Relaxed structures: Cu(111) on V2C(111) (ζ-Fe2N structure)

The metal film is strained to fit the substrate, and the learned potential PET-MAD placed it. DFT then relaxed the substrate's upper half and the film's two nearest planes, with the rest of the film rigid.

The substrate's slab alone (24 C and 48 V atoms), relaxed in r2SCAN+rVV10:
72
Lattice="6.7244 0 0 0.6934 13.2645 0 0 0 27.0454" pbc="T T F"
V 2.548 0.775 5.5
V 6.256 7.407 5.5
V 5.268 0.414 6.039
V 2.252 7.047 6.039
C 3.93 1.931 6.113
C 2.402 5.074 6.149
C 0.915 8.563 6.113
C 6.111 11.706 6.149
V 4.353 5.203 6.28
V 1.338 11.836 6.28
V 0.477 4.966 6.545
V 4.186 11.598 6.545
C 0.525 3.021 6.844
V 2.511 3.2 6.836
C 4.234 9.653 6.844
V 6.22 9.832 6.836
C 5.784 6.359 6.992
C 2.768 12.991 6.992
V 5.3 2.971 7.198
V 2.284 9.604 7.198
V 0.631 1.109 7.429
V 4.34 7.741 7.429
V 3.469 0.838 7.928
V 0.453 7.47 7.928
V 2.506 5.711 8.219
V 6.215 12.343 8.219
V 5.359 5.434 8.692
V 2.343 12.066 8.692
V 0.711 3.531 8.929
V 4.42 10.163 8.929
C 0.234 0.142 9.151
C 5.45 3.458 9.151
C 3.943 6.774 9.151
C 2.435 10.09 9.151
V 3.465 3.301 9.323
V 7.174 9.933 9.323
V 5.577 1.538 9.69
V 2.562 8.17 9.69
C 3.603 1.375 9.874
C 2.1 4.676 9.863
C 0.588 8.007 9.874
C 5.809 11.309 9.863
V 1.615 1.29 10.08
V 5.324 7.922 10.08
V 0.682 6.026 10.328
V 4.391 12.658 10.328
V 3.525 5.752 10.801
V 7.233 12.384 10.801
V 5.581 3.99 11.092
V 2.566 10.623 11.092
V 1.695 3.717 11.589
V 5.404 10.349 11.589
V 3.751 1.855 11.822
V 0.736 8.487 11.822
C 6.977 5.101 12.026
C 3.962 11.734 12.026
V 6.539 1.627 12.181
C 1.8 1.806 12.172
V 3.524 8.259 12.181
C 5.508 8.438 12.172
V 5.558 6.494 12.466
V 2.542 13.126 12.466
V 1.682 6.257 12.743
V 5.391 12.889 12.743
C 5.122 2.895 12.907
C 3.633 6.386 12.87
C 2.107 9.527 12.907
C 7.342 13.019 12.87
V 3.783 4.414 12.973
V 0.768 11.046 12.973
V 6.51 4.047 13.516
V 3.495 10.679 13.516

The strained film alone (68 Cu atoms), relaxed in r2SCAN+rVV10:
68
Lattice="6.7244 0 0 0.6934 13.2645 0 0 0 27.0454" pbc="T T F"
Cu 5.389 0.115 15.708
Cu 1.078 0.895 15.708
Cu 3.493 1.675 15.708
Cu 5.907 2.455 15.708
Cu 1.596 3.236 15.708
Cu 4.01 4.016 15.708
Cu 6.425 4.796 15.708
Cu 2.114 5.577 15.708
Cu 4.528 6.357 15.708
Cu 6.943 7.137 15.708
Cu 2.632 7.917 15.708
Cu 5.046 8.697 15.708
Cu 0.736 9.478 15.708
Cu 3.15 10.258 15.708
Cu 5.564 11.038 15.708
Cu 1.254 11.819 15.708
Cu 3.668 12.599 15.708
Cu 2.469 0.689 17.788
Cu 4.883 1.469 17.788
Cu 0.572 2.25 17.788
Cu 2.987 3.03 17.788
Cu 5.401 3.81 17.788
Cu 1.09 4.59 17.788
Cu 3.504 5.371 17.788
Cu 5.919 6.151 17.788
Cu 1.608 6.931 17.788
Cu 4.022 7.711 17.788
Cu 6.437 8.492 17.788
Cu 2.126 9.272 17.788
Cu 4.54 10.052 17.788
Cu 6.954 10.832 17.788
Cu 2.644 11.613 17.788
Cu 5.058 12.393 17.788
Cu 0.748 13.173 17.788
Cu 3.863 0.477 19.872
Cu 6.277 1.258 19.872
Cu 1.967 2.038 19.872
Cu 4.381 2.818 19.872
Cu 6.795 3.598 19.872
Cu 2.485 4.379 19.872
Cu 4.899 5.159 19.872
Cu 0.589 5.939 19.872
Cu 3.003 6.719 19.872
Cu 5.417 7.5 19.872
Cu 1.107 8.28 19.872
Cu 3.521 9.06 19.872
Cu 5.935 9.84 19.872
Cu 1.625 10.621 19.872
Cu 4.039 11.401 19.872
Cu 6.453 12.181 19.872
Cu 2.143 12.961 19.872
Cu 5.3 0.217 21.928
Cu 0.99 0.997 21.928
Cu 3.404 1.778 21.928
Cu 5.818 2.558 21.928
Cu 1.508 3.338 21.928
Cu 3.922 4.118 21.928
Cu 6.336 4.899 21.928
Cu 2.026 5.679 21.928
Cu 4.44 6.459 21.928
Cu 6.854 7.24 21.928
Cu 2.543 8.02 21.928
Cu 4.958 8.8 21.928
Cu 0.647 9.58 21.928
Cu 3.061 10.361 21.928
Cu 5.476 11.141 21.928
Cu 1.165 11.921 21.928
Cu 3.579 12.701 21.928
